Relaxed structures: Im-3m Li(100) on P-3m1 ZrTe2(0001)

8 cells of Li(100) on 7 of ZrTe2(0001), with [010] along [1-100]; the film is strained by +0.5% and −0.6% in the plane and +0.2% along its normal. The learned potential PET-MAD placed the film on the substrate, for up to three pairs of terminations. DFT then relaxed up to 6 Å on each side of the interface, with the rest of the substrate held and the rest of the film rigid, and the same atoms of each slab alone.

The interface (Li56Te28Zr14), relaxed in r2SCAN+rVV10:
98
Lattice="0 6.9083 0 -13.9598 -3.4541 0 0 0 35.84" pbc="T T F"
Te -11.972 -2.308 6.89
Te -9.978 1.147 6.89
Te -5.989 1.147 6.89
Te -2.001 1.147 6.89
Te -7.983 4.601 6.89
Te -3.995 4.601 6.89
Te -0.006 4.601 6.89
Zr -11.979 -0.015 8.658
Zr -7.99 -0.015 8.658
Zr -4.002 -0.015 8.658
Zr -9.985 3.439 8.658
Zr -5.996 3.439 8.658
Zr -2.007 3.439 8.658
Zr -0.013 6.893 8.658
Te -9.983 -1.155 10.421
Te -5.995 -1.155 10.421
Te -11.977 2.299 10.421
Te -7.989 2.299 10.421
Te -4 2.299 10.421
Te -0.012 2.299 10.421
Te -2.006 5.753 10.421
Te -11.977 -2.303 13.586
Te -9.966 1.148 13.586
Te -6.002 1.147 13.582
Te -2.031 1.144 13.585
Te -7.998 4.577 13.605
Te -4.002 4.577 13.604
Te -0.02 4.603 13.586
Zr -11.98 0.02 15.303
Zr -7.981 -0.026 15.308
Zr -4.018 -0.024 15.305
Zr -0.007 0.014 15.301
Zr -9.999 3.439 15.349
Zr -2 3.432 15.346
Zr -5.999 3.444 15.352
Te -7.999 2.246 17.149
Te -3.997 2.246 17.148
Te -13.916 -1.16 17.173
Te -9.962 -1.147 17.23
Te -12.04 2.294 17.176
Te -2.041 5.756 17.222
Te -6 -1.153 17.283
Li -7.958 4.34 18.638
Li -4.054 4.337 18.646
Li -11.786 0.142 18.724
Li -0.241 0.144 18.725
Li -7.97 0.159 18.68
Li -4.028 0.158 18.678
Li -11.121 4.007 18.954
Li -0.93 3.977 18.955
Li -6.017 2.219 19.982
Li -6.004 -1.17 20.332
Li -9.411 2.114 20.418
Li -2.638 2.11 20.443
Li -9.647 -1.137 20.57
Li -2.366 5.774 20.585
Li -13.176 -1.327 20.687
Li -12.819 2.127 20.69
Li -7.728 3.975 22.017
Li -4.304 3.979 22.023
Li -7.679 0.479 22.103
Li -4.355 0.476 22.112
Li -11.248 0.437 22.243
Li -11.192 3.937 22.18
Li -0.84 3.929 22.183
Li -0.78 0.447 22.252
Li -12.997 -1.248 23.926
Li -9.507 -1.248 23.926
Li -6.017 -1.248 23.926
Li -12.997 2.206 23.926
Li -9.507 2.206 23.926
Li -6.017 2.206 23.926
Li -2.527 2.206 23.926
Li -2.527 5.66 23.926
Li -11.252 0.483 25.613
Li -7.762 0.483 25.613
Li -4.272 0.483 25.613
Li -0.782 0.483 25.613
Li -11.252 3.937 25.613
Li -7.762 3.937 25.613
Li -4.272 3.937 25.613
Li -0.782 3.937 25.613
Li -12.995 -1.237 27.293
Li -9.505 -1.237 27.293
Li -6.016 -1.237 27.293
Li -12.995 2.217 27.293
Li -9.505 2.217 27.293
Li -6.016 2.217 27.293
Li -2.526 2.217 27.293
Li -2.526 5.671 27.293
Li -11.251 0.492 29.145
Li -7.761 0.492 29.145
Li -4.271 0.492 29.145
Li -0.781 0.492 29.145
Li -11.251 3.947 29.145
Li -7.761 3.947 29.145
Li -4.271 3.947 29.145
Li -0.781 3.947 29.145

The strained slab of Im-3m Li(100) alone (Li56), relaxed in r2SCAN+rVV10:
56
Lattice="0 6.9083 0 -13.9598 -3.4541 0 0 0 24" pbc="T T F"
Li -11.254 0.475 6.78
Li -7.764 0.475 6.78
Li -4.274 0.475 6.78
Li -0.784 0.475 6.78
Li -11.254 3.93 6.78
Li -7.764 3.93 6.78
Li -4.274 3.93 6.78
Li -0.784 3.93 6.78
Li -12.999 -1.254 8.632
Li -9.509 -1.254 8.632
Li -6.019 -1.254 8.632
Li -12.999 2.2 8.632
Li -9.509 2.2 8.632
Li -6.019 2.2 8.632
Li -2.529 2.2 8.632
Li -2.529 5.654 8.632
Li -11.255 0.466 10.313
Li -7.765 0.466 10.313
Li -4.275 0.466 10.313
Li -0.785 0.466 10.313
Li -11.255 3.921 10.313
Li -7.765 3.921 10.313
Li -4.275 3.921 10.313
Li -0.785 3.921 10.313
Li -13 -1.265 12.001
Li -9.51 -1.265 12.001
Li -6.02 -1.265 12.001
Li -13 2.189 12.001
Li -9.51 2.189 12.001
Li -6.02 2.189 12.001
Li -2.53 2.189 12.001
Li -2.53 5.643 12.001
Li -11.255 0.466 13.689
Li -7.765 0.466 13.689
Li -4.275 0.466 13.689
Li -0.785 0.466 13.689
Li -11.255 3.921 13.689
Li -7.765 3.921 13.689
Li -4.275 3.921 13.689
Li -0.785 3.921 13.689
Li -12.998 -1.253 15.368
Li -9.508 -1.253 15.368
Li -6.019 -1.253 15.368
Li -12.998 2.201 15.368
Li -9.508 2.201 15.368
Li -6.019 2.201 15.368
Li -2.529 2.201 15.368
Li -2.529 5.655 15.368
Li -11.254 0.476 17.22
Li -7.764 0.476 17.22
Li -4.274 0.476 17.22
Li -0.784 0.476 17.22
Li -11.254 3.93 17.22
Li -7.764 3.93 17.22
Li -4.274 3.93 17.22
Li -0.784 3.93 17.22
